K4PdPtH4 (Cmmm)

This crystal was derived from Cs2PdH2 (I4/mmm; itself a constructed crystal) by replacing 50% of the Pd by Pt in an ordered pattern, then replacing Cs by K.

Method
Structure relaxed by r2SCAN in our DFT code. Also run on that structure: the hybrid HSE06 (VASP). Relaxed separately: PBEsol (our DFT code).

Computing times, on virtual CPUs of a shared AMD EPYC server
Method | k-points | One run
r2SCAN (our DFT code) | 6×5×6 | 68 s on 1 CPU
r2SCAN (VASP) | 6×5×6 | not given
PBEsol (our DFT code) | 6×5×6 | 40 s on 1 CPU
r2SCAN+SOC (our DFT code) | 6×5×6 | 71 s on 2 CPUs
mBEEF (VASP) | 6×5×6 | not given
HSE06 (VASP) | 6×6×6 | not given
One run is the wall time to compute the 10-atom cell from scratch, at fixed geometry with those k-points, plus any analysis of its bands, orbitals and charges, which differs between methods. HSE06 (VASP) takes its exact exchange from every second k-point along each axis.

Spin-orbit coupling is left out of the properties listed below, though the crystal holds Pt.

Properties
Property | r2SCAN | HSE06 | PBEsol
Band gap (eV) | 1.25 | 1.57 | 0.91
Formation energy (eV/atom) | −0.350 | n/a | −0.262
Volume per atom (Å³) | 20.51 | n/a | 19.97
Bulk modulus (GPa) | n/a | n/a | 19
Harmonic-mean electron mass (m_e) | 0.360 | n/a | 0.324
Shear modulus (GPa) | n/a | n/a | 11

In r2SCAN the gap is nearly direct.

Stability
At 0 K, PBEsol finds no imaginary vibration at the zone centre.

Structure
The crystal is orthorhombic (Cmmm). Its primitive cell in JSON:
{"lattice_angstrom": [[4.1042, 4.1042, 0.0], [4.1038, -4.1038, 0.0], [-2.0521, -2.0521, -6.0872]], "species": ["H", "H", "H", "H", "Pt", "Pd", "K", "K", "K", "K"], "fractional": [[0.8633, 0.0, 0.7265], [0.361, 0.5, 0.722], [0.639, 0.5, 0.278], [0.1367, 0.0, 0.2735], [0.0, 0.0, 0.0], [0.5, 0.5, 0.0], [0.6335, 0.0, 0.267], [0.1334, 0.5, 0.2668], [0.8666, 0.5, 0.7332], [0.3665, 0.0, 0.733]]}